Relaxed structures: amorphous Zr47Ti31Hf11Mg11 oxide

A learned potential made each cell by melting and quenching, and DFT then relaxed it at 0 K.

A cell of the glass, with its volume free (Hf4Mg4O66Ti11Zr16), relaxed in r2SCAN+rVV10:
101
Lattice="10.667 0 0 0 10.667 0 0 0 10.667" pbc="T T T"
Ti 9.534 7.493 0.108
Zr 8.607 4.304 0.209
O 7.777 6.294 0.345
O 2.776 6.815 0.591
O 6.792 0.194 0.83
O 1.46 4.523 0.755
Zr 10.623 1.227 0.909
O 3.731 3.754 0.914
O 1.56 10.507 0.907
O 4.184 1.058 0.983
O 5.401 8.103 1.072
O 8.2 8.692 1.302
Mg 5.94 2.03 1.403
O 6.882 3.919 1.367
O 0.004 8.083 1.523
Zr 1.94 8.584 1.455
Zr 6.169 6.219 1.71
Ti 2.788 5.298 1.788
O 9.432 3.995 2.082
Hf 3.026 2.132 2.216
Zr 6.439 9.42 2.28
O 0.925 2.334 2.465
O 4.511 5.54 2.682
Mg 9.508 9.225 2.696
O 10.354 0.309 2.765
O 7.296 1.869 2.926
O 1.486 6.116 2.928
Ti 7.818 3.629 3.197
O 4.699 2.45 3.276
O 2.603 3.947 3.319
O 7.388 5.471 3.317
O 6.441 7.636 3.313
Zr 0.363 4.263 3.39
O 2.488 8.562 3.415
O 2.563 0.642 3.504
O 5.154 10.335 3.59
O 7.869 10.035 3.765
Ti 0.791 1.107 4.087
Hf 4.388 4.222 4.301
O 9.205 3.348 4.39
O 10.323 8.6 4.409
Zr 6.36 1.031 4.531
O 10.403 5.726 4.683
Hf 1.177 7.211 4.707
O 6.348 3.344 4.805
Ti 6.998 6.671 4.811
Zr 3.383 9.866 4.844
O 0.899 2.888 4.95
O 5.379 5.852 5.247
O 10.032 0.905 5.421
O 1.72 0.16 5.649
O 2.654 5.767 5.624
Zr 8.977 9.599 5.597
O 7.895 5.357 5.845
O 4.668 0.623 5.909
O 7.843 7.955 5.883
Ti 9.827 2.733 6.042
O 2.43 8.351 6.043
O 4.933 8.625 6.079
O 7.256 0.118 6.168
O 4.148 3.674 6.289
Ti 9.608 5.804 6.606
O 8.136 2.942 6.705
Zr 6.396 4.155 6.745
Zr 4.027 6.889 6.679
O 0.349 7.041 6.729
Mg 1.879 4.165 6.817
O 10.529 4.26 6.958
O 10.368 9.638 7.158
Ti 0.77 0.68 7.253
O 1.962 2.17 7.329
Zr 4.023 1.929 7.388
Zr 5.848 9.914 7.467
O 5.633 5.845 7.702
O 9.969 1.697 7.823
O 6.004 2.381 7.755
Zr 1.22 8.448 7.933
O 8.741 6.177 8.118
O 4.336 0.044 8.44
O 3.121 7.398 8.482
Zr 8.048 2.092 8.562
O 1.686 10.405 8.558
O 7.334 0.155 8.815
O 2.171 4.711 8.778
O 5.719 8.281 8.839
O 7.526 4.083 9.101
Zr 7.014 6.584 9.061
O 3.777 2.32 9.354
O 8.318 8.277 9.491
O 0.494 7.803 9.659
Mg 1.263 5.992 9.999
Hf 3.047 0.421 10.11
Ti 2.579 3.528 10.086
Ti 4.334 7.638 10.076
O 9.135 2.364 10.42
O 5.289 6.073 10.367
Ti 7.986 9.93 10.374
O 1.591 1.999 10.524
O 10.063 5.738 10.58
O 3.363 9.15 10.622
O 9.658 10.428 10.574

A cell of the glass, with its volume free (Hf4Mg4O68Ti11Zr17), relaxed in r2SCAN+rVV10:
104
Lattice="10.7197 0 0 0 10.7197 0 0 0 10.7197" pbc="T T T"
Zr 8.273 9.424 0.066
O 0.093 6.998 0.254
O 10.534 9.591 0.689
O 3.154 0.223 0.772
O 0.313 1.898 0.879
O 7.728 0.368 1.001
Zr 4.449 2.137 1.024
Zr 7.485 4.197 0.971
O 6.372 6.028 1.034
O 4.255 8.242 1.065
Ti 0.784 5.4 1.19
O 8.484 7.744 1.234
O 9.583 4.235 1.372
O 2.534 5.434 1.373
Mg 4.412 6.125 1.41
O 6.509 2.533 1.71
Zr 1.41 0.273 1.857
O 4.46 4.073 2.078
Ti 10.292 8.059 2.123
Ti 10.334 2.752 2.338
O 2.844 2.122 2.379
O 5.054 0.532 2.543
O 0.456 6.593 2.636
Hf 7.228 7.015 2.719
Zr 7.062 0.891 2.83
O 0.912 4.055 2.823
Zr 4.406 9.125 2.839
Ti 2.897 3.923 2.945
O 7.44 4.923 2.985
O 8.797 2.08 3.137
O 5.138 6.994 3.134
O 6.599 9.04 3.073
O 0.594 9.332 3.085
O 0.437 1.328 3.396
O 2.748 10.428 3.386
O 9.098 7.811 3.576
O 3.013 8.121 4.046
O 2.726 5.36 4.264
Mg 0.755 5.556 4.258
Zr 4.042 1.179 4.38
O 6.112 2.146 4.539
O 7.79 0.081 4.637
O 3.186 2.967 4.673
Zr 6.975 4.162 4.792
O 9.525 5.182 4.76
Hf 4.208 6.621 4.846
O 7.27 6.864 4.831
Ti 1.672 9.357 4.796
O 4.971 10.005 4.791
Zr 9.69 1.12 4.959
O 5.125 4.845 5.228
O 0.438 7.443 5.245
Hf 6.812 8.951 5.212
Ti 9.194 6.96 5.341
O 8.345 2.709 5.572
O 2.634 0.206 5.72
O 0.145 10.308 5.844
O 0.169 2.294 6.131
O 5.189 7.917 6.117
O 8.561 8.523 6.248
Ti 6.866 1.224 6.335
Zr 3.132 4.137 6.312
O 1.108 4.925 6.296
O 4.85 1.246 6.49
Zr 9.784 4.044 6.498
O 2.318 8.595 6.482
O 7.601 4.727 6.697
O 3.193 6.205 6.772
Ti 1.351 6.889 6.813
Zr 4.211 9.874 6.828
O 8.723 0.731 6.85
O 6.476 10.15 6.885
O 9.804 6.261 7.118
Zr 1.354 0.878 7.349
O 2.557 2.58 7.431
O 4.742 3.936 7.682
Zr 9.268 9.758 7.674
Mg 4.591 7.028 7.803
O 6.734 2.104 8.065
O 3.216 0.27 8.38
Hf 6.612 4.431 8.427
Zr 4.301 2.102 8.55
O 9.658 3.994 8.474
O 4.415 8.747 8.506
O 0.42 9.923 8.456
O 0.981 7.154 8.564
O 0.382 1.778 8.904
O 5.786 6.131 8.852
O 8.229 0.074 9.212
Zr 9.92 6.015 9.178
O 9.124 8.199 9.203
Ti 7.228 1.481 9.908
O 8.075 5.426 9.858
Ti 0.685 8.647 9.863
Ti 10.402 2.94 9.964
O 5.38 0.847 10.132
O 6.181 3.378 10.139
Mg 6.86 6.997 10.149
O 3.449 2.768 10.188
O 0.574 4.627 10.162
O 2.302 8.879 10.251
Zr 4.289 9.636 10.262
O 8.575 2.603 10.425
O 6.416 8.891 10.407

A cell of the glass, with its volume free (Hf4Mg4O68Ti11Zr17), relaxed in r2SCAN+rVV10:
104
Lattice="10.7628 0 0 0 10.7628 0 0 0 10.7628" pbc="T T T"
Ti 1.654 0.81 0.047
O 10.527 0.272 0.115
O 8.707 3.052 0.18
Ti 6.53 7.347 0.154
Hf 3.736 8.746 0.228
O 4.693 6.826 0.286
O 1.895 9.757 0.325
O 2.267 7.182 0.438
O 5.523 4.061 0.468
O 8.359 8.049 0.556
Hf 3.301 5.331 0.711
O 5.802 8.975 1.042
O 3.164 1.178 1.143
Zr 10.759 9.159 1.122
Zr 10.525 3.79 1.247
O 9.236 5.55 1.164
Zr 7.401 4.473 1.335
Mg 5.033 2.067 1.406
O 1.3 5.063 1.401
Zr 7.374 10.186 1.627
O 3.462 3.654 1.916
O 6.703 6.534 2.053
O 6.71 1.154 2.173
O 0.848 2.297 2.263
Mg 8.764 7.161 2.317
O 0.014 7.432 2.298
O 3.647 8.748 2.305
O 9.17 9.804 2.394
Ti 2.566 2.099 2.692
O 9.031 3.59 2.714
O 3.413 6.046 2.693
O 0.895 9.94 2.786
Ti 1.34 6.334 2.901
Zr 5.268 7.695 3.11
O 6.564 4.115 3.29
O 4.652 2.301 3.452
O 6.678 9.085 3.634
Hf 2.52 9.463 3.82
Mg 6.488 1.904 3.924
Zr 4.326 4.399 3.851
O 0.528 5.116 3.912
O 2.85 0.666 4.017
O 8.589 6.306 4.021
Mg 10.114 10.362 4.122
O 2.6 3.11 4.356
Hf 8.378 4.337 4.412
O 1.89 7.5 4.419
O 5.109 6.262 4.577
O 4.194 8.64 4.901
O 5.585 0.557 5.119
O 9.869 8.636 5.06
O 8.207 0.086 5.272
O 7.551 2.692 5.399
O 2.959 5.221 5.423
Ti 6.7 9.901 5.407
Zr 3.885 1.658 5.489
Zr 1.241 4.05 5.525
Ti 8.816 7.293 5.523
O 1.457 9.735 5.541
O 10.68 0.962 5.573
Ti 3.52 6.949 5.636
O 5.035 3.456 5.73
O 9.897 3.705 5.737
O 7.273 8.022 6.2
O 7.661 5.274 6.301
Ti 0.683 8.221 6.266
O 10.248 6.572 6.444
Zr 9.056 1.69 6.508
O 3.324 0.075 6.839
O 2.188 2.425 6.764
Ti 6.509 3.559 6.891
O 2.095 7.257 7.026
Zr 1.226 0.372 7.101
O 4.68 7.276 7.108
O 6.028 9.983 7.266
O 0.891 4.587 7.468
Zr 9.556 4.908 7.636
Zr 6.559 6.678 7.692
Zr 4.199 9.24 7.737
O 0.43 9.294 7.713
O 5.928 2.12 7.894
O 8.338 3.3 7.898
O 10.615 1.847 8.048
O 8.322 0.692 8.139
O 5.846 4.729 8.207
O 8.563 6.58 8.412
Zr 1.722 3.197 8.738
Zr 6.44 0.317 9.017
O 2.019 0.936 9.079
O 3.028 8.282 9.106
O 6.324 7.974 9.18
Zr 1.553 6.926 9.264
O 3.634 3.043 9.394
Ti 5.34 3.262 9.5
O 4.675 10.081 9.55
O 2.386 5.126 9.61
O 10.359 5.2 9.56
Zr 9.36 1.521 9.783
Ti 9.224 6.538 10.205
O 10.657 7.779 10.158
O 5.783 1.699 10.353
O 0.634 2.663 10.428
O 7.329 5.752 10.392
O 7.864 0.106 10.515

A cell of the glass, with its volume free (Hf4Mg4O66Ti11Zr16), relaxed in r2SCAN+rVV10:
101
Lattice="10.3751 0 0 0 10.3751 0 0 0 10.3751" pbc="T T T"
Ti 0.467 9.392 0.187
Ti 4.747 2.789 0.259
Hf 1.766 4.081 0.265
Ti 3.685 9.239 0.256
O 7.855 3.169 0.442
Zr 9.819 6.621 0.435
Zr 9.336 1.696 0.684
O 7.646 0.482 0.936
Zr 7.123 4.992 0.917
O 6.023 6.673 0.907
O 5.576 9.351 0.913
O 3.052 2.547 0.991
O 9.06 8.527 1.096
O 5.118 4.361 1.244
O 2.864 5.44 1.25
O 0.681 2.663 1.363
O 3.643 7.713 1.413
Mg 7.151 8.159 1.424
O 0.419 5.194 1.581
O 0.94 7.918 1.564
O 3.246 10.262 1.667
O 0.336 0.128 1.804
O 5.461 2.042 1.868
O 8.353 6.284 2.044
Zr 2.07 1.357 2.435
O 8.781 2.148 2.645
Hf 2.16 6.69 2.647
Zr 7.048 1.157 2.815
Mg 10.055 3.711 2.833
Mg 4.647 8.733 2.834
O 7.117 4.335 2.981
Zr 9.875 8.856 3.068
O 6.474 7.832 3.314
Zr 5.14 3.701 3.413
O 8.174 9.945 3.468
O 3.396 2.363 3.727
Ti 7.269 6.124 3.741
O 5.353 5.733 3.875
O 5.564 10.117 3.87
O 0.862 2.34 4.034
O 2.469 5.206 4.019
O 3.303 7.771 4.052
O 0.794 7.524 4.223
O 2.782 10.26 4.173
O 9.713 4.958 4.286
O 8.616 7.647 4.43
O 6.02 2.122 4.517
O 0.426 9.968 4.542
Zr 6.973 9.007 5.036
Zr 4.25 0.867 5.122
Hf 2.162 3.587 5.179
Ti 2.042 8.837 5.218
O 4.29 3.989 5.315
O 8.427 2.51 5.37
Zr 4.04 6.113 5.436
Zr 10.099 1.251 5.5
O 7.543 5.578 5.61
Ti 8.949 4.293 5.719
Ti 9.823 7.131 5.825
O 5.533 7.821 5.964
O 8.473 10.255 6.051
O 5.844 0.122 6.377
Ti 7.033 1.599 6.421
O 3.041 2.153 6.449
O 0.312 3.217 6.354
O 2.875 7.503 6.557
O 0.492 8.376 6.666
O 3.148 9.979 6.658
O 2.549 4.862 6.788
O 10.281 5.677 6.77
O 5.154 5.549 7.101
O 8.383 7.711 7.065
O 0.461 0.596 7.248
O 6.093 2.892 7.193
Zr 4.189 3.775 7.58
Zr 4.466 8.462 7.631
O 8.426 4.311 7.655
Zr 7.055 6.125 7.83
O 8.06 1.476 7.936
Hf 9.265 9.532 7.88
Mg 1.516 6.939 8.038
Ti 0.125 4.003 8.13
Zr 2.39 1.045 8.17
O 1.509 2.913 8.781
O 5.747 7.323 8.782
O 3.914 2.116 8.892
Ti 7.555 3.052 8.887
O 7.512 9.438 8.898
O 4.605 9.946 9.072
O 3.206 7.651 9.214
O 9.546 2.963 9.312
O 6.267 4.516 9.257
O 0.766 5.411 9.308
O 0.085 8.067 9.254
O 3.582 4.511 9.465
O 9.815 0.196 9.661
O 6.143 1.817 9.667
O 8.262 6.056 9.724
O 2.048 10.065 9.764
Ti 6.405 0.006 9.904
Zr 4.358 6.234 10.344

A cell of the glass, with its volume free (Hf3Mg4O66Ti11Zr17), relaxed in r2SCAN+rVV10:
101
Lattice="10.603 0 0 0 10.603 0 0 0 10.603" pbc="T T T"
O 3.992 3.741 0.094
O 6.213 5.274 0.082
O 0.809 0.192 0.248
O 5.921 2.105 0.173
Ti 1.049 8.992 0.264
O 8.683 10.192 0.285
O 2.911 8.809 0.397
Zr 9.628 1.402 0.559
Zr 2.346 2.572 0.813
Ti 4.134 5.295 0.926
O 8.089 7.818 0.908
O 5.131 7.477 1.305
O 8.426 2.831 1.377
Zr 5.599 0.566 1.462
O 0.455 2.602 1.465
Ti 10.123 6.605 1.464
O 0.613 5.27 1.649
Zr 6.831 6.422 1.711
O 10.541 8.551 1.782
Ti 3.567 8.274 2.031
O 3.786 1.536 2.075
O 2.949 6.533 2.062
O 2.917 4.022 2.24
Ti 8.772 9.415 2.158
O 5.391 4.883 2.346
O 8.666 5.629 2.341
O 9.587 0.426 2.493
Mg 9.786 3.894 2.454
O 7.015 10.004 2.464
O 4.614 9.711 2.826
O 6.145 1.877 3.146
O 2.223 9.086 3.079
Zr 4.555 3.25 3.348
Zr 1.874 5.431 3.504
O 0.082 6.751 3.503
O 1.641 1.145 3.822
O 6.683 6.833 3.786
O 8.841 2.775 3.91
O 8.572 8.551 3.855
Zr 3.256 0.096 4.175
O 0.569 4.02 4.155
Mg 8.76 6.53 4.211
Zr 6.319 8.951 4.192
Zr 10.351 1.274 4.277
O 3.7 4.807 4.497
Zr 0.835 8.382 4.475
Ti 7.342 2.134 4.573
O 6.297 3.974 4.87
O 4.603 7.792 4.868
O 3.871 2.109 4.955
Zr 5.309 5.847 5.116
O 2.101 6.855 5.079
O 10.451 10.051 5.061
O 8.167 0.556 5.189
O 5.193 10.47 5.24
O 8.978 5.138 5.583
O 2.473 9.397 5.622
O 10.338 2.189 6.14
Hf 0.103 4.122 6.11
O 6.937 8.818 6.08
O 10.249 7.822 6.204
Ti 3.319 7.919 6.386
Zr 8.872 9.402 6.366
O 7.37 2.502 6.491
Ti 3.468 2.521 6.699
O 2.071 3.944 6.67
Ti 7.646 4.35 6.656
O 6.68 5.922 6.698
O 2.265 1.262 7.042
O 4.23 6.178 6.961
Ti 5.599 10.313 7.038
O 4.869 1.32 7.543
O 10.018 0.047 7.661
Zr 8.829 1.656 7.685
O 9.271 3.778 7.697
O 2.174 7.246 7.722
O 4.389 9.043 7.654
O 0.414 5.459 7.922
O 7.339 10.491 7.941
O 4.162 3.82 8.034
Hf 2.608 5.243 8.213
Zr 0.147 7.528 8.224
O 8.875 8.311 8.319
O 6.926 4.165 8.498
Zr 5.673 5.77 8.563
Zr 1.305 0.616 8.662
O 1.162 9.197 8.962
O 0.062 2.17 9.206
O 6.25 7.57 9.151
Mg 4.607 2.313 9.3
Ti 10.46 4.128 9.263
O 8.272 1.949 9.58
Zr 7.509 9.094 9.647
O 3.881 6.194 9.701
Mg 4.478 8.38 9.737
O 2.864 1.461 9.771
O 1.645 4.235 9.779
O 9.204 4.768 10.306
O 0.22 7.257 10.312
O 5.705 9.902 10.444
Hf 7.349 3.505 10.472

A cell of the glass, with its volume free (Hf4Mg3O65Ti11Zr16), relaxed in r2SCAN+rVV10:
99
Lattice="10.6761 0 0 0 10.6761 0 0 0 10.6761" pbc="T T T"
Hf 0.309 0.027 0.128
Zr 2.277 5.683 0.091
O 9.653 8.898 0.063
O 6.525 3.279 0.289
O 9.51 3.135 0.718
O 3.453 7.298 0.669
O 9.083 0.454 0.764
Zr 7.02 5.316 0.817
Ti 5.295 10.617 0.952
Hf 10.386 7.351 1.066
O 8.956 5.95 1.198
Zr 7.828 1.91 1.306
Zr 4.425 2.951 1.365
O 1.263 0.869 1.567
O 0.887 5.629 1.637
O 6.897 9.526 1.621
O 1.09 8.662 1.823
O 5.183 4.724 2.008
O 6.575 6.854 2.088
Ti 2.942 8.401 2.142
O 4.112 9.763 2.143
O 5.585 1.425 2.181
Zr 9.926 4.488 2.373
O 7.844 3.886 2.507
O 2.998 2.825 2.642
O 9.373 8.145 2.791
Ti 7.53 8.385 2.985
O 7.834 1.473 3.303
O 3.513 7.008 3.314
O 0.167 3.056 3.448
Zr 1.599 1.533 3.452
Zr 5.362 5.986 3.591
O 10.581 0.08 3.831
Ti 0.242 9.005 3.787
O 2.13 9.206 3.894
Mg 5.103 0.801 4.066
Ti 7.359 3.052 4.23
O 9.677 5.265 4.253
O 0.779 7.047 4.308
O 7.761 9.558 4.319
O 3.199 0.806 4.546
O 6.517 7.449 4.468
O 6.455 4.667 4.687
Mg 8.829 0.563 4.796
Ti 2.46 6.426 4.842
O 5.809 2.307 5.137
O 3.988 5.194 5.078
O 5.104 9.781 5.163
O 8.634 2.686 5.432
Zr 10.417 3.684 5.457
Zr 3.157 9.702 5.543
O 1.118 2.076 5.563
O 10.288 8.735 5.566
O 1.335 5.057 5.714
Ti 10.175 6.768 5.789
O 2.908 7.628 6.026
Hf 6.615 8.803 5.972
Zr 5.141 3.928 6.211
O 9.912 0.491 6.544
O 7.507 10.556 6.548
O 9.254 5.411 6.749
O 8.474 7.838 6.771
O 2.058 10.176 7.12
Ti 9.365 9.575 7.226
O 6.49 4.872 7.323
O 0.621 6.871 7.339
Zr 0.906 1.21 7.389
O 0.253 3.358 7.525
O 3.33 3.92 7.52
O 6.027 7.584 7.571
Hf 1.6 5.042 7.756
O 5.073 0.064 7.936
Zr 7.741 6.279 7.971
O 5.452 2.629 8.151
Zr 6.907 0.858 8.253
O 3.664 8.65 8.372
O 10.655 9.417 8.403
O 2.733 1.467 8.503
Zr 1.685 8.239 8.525
O 8.136 2.445 8.637
O 2.874 6.266 8.823
O 8.224 10.023 8.784
Ti 3.807 2.795 8.945
Mg 6.725 3.825 9.048
Ti 3.692 10.433 9.103
O 0.115 1.472 9.374
Zr 9.815 3.356 9.398
Zr 5.078 7.528 9.424
O 8.345 5.004 9.477
O 0.859 4.602 9.604
O 5.782 5.661 9.854
O 2.021 9.859 9.921
O 7.182 7.86 9.959
O 0.932 7.206 10.152
O 4.898 9.402 10.299
O 6.796 0.559 10.442
O 3.43 3.89 10.439
Ti 7.925 9.503 10.54
O 4.247 1.247 10.556
